Relaxed crystal structures

PbNb6S8 (P-3), relaxed in r2SCAN:
{"group": "P-3", "cell": {"a": 9.665, "c": 3.388}, "sites": [["Pb", "1a", 0, 0, 0], ["Nb", "6g", 0.1099, 0.4866, 0.2487], ["S", "2d", "1/3", "2/3", 0.7493], ["S", "6g", 0.0568, 0.7138, 0.2518]]}

Nb2Se2S (P21/m), relaxed in r2SCAN:
{"group": "P2_1/m", "cell": {"a": 6.493, "b": 3.394, "c": 9.161, "beta": 103.36}, "sites": [["Nb", "2e", 0.1131, 0.25, 0.1409], ["Nb", "2e", 0.3104, 0.25, 0.4988], ["Se", "2e", 0.7286, 0.25, 0.0131], ["S", "2e", 0.9588, 0.25, 0.656], ["Se", "2e", 0.5297, 0.25, 0.298]]}
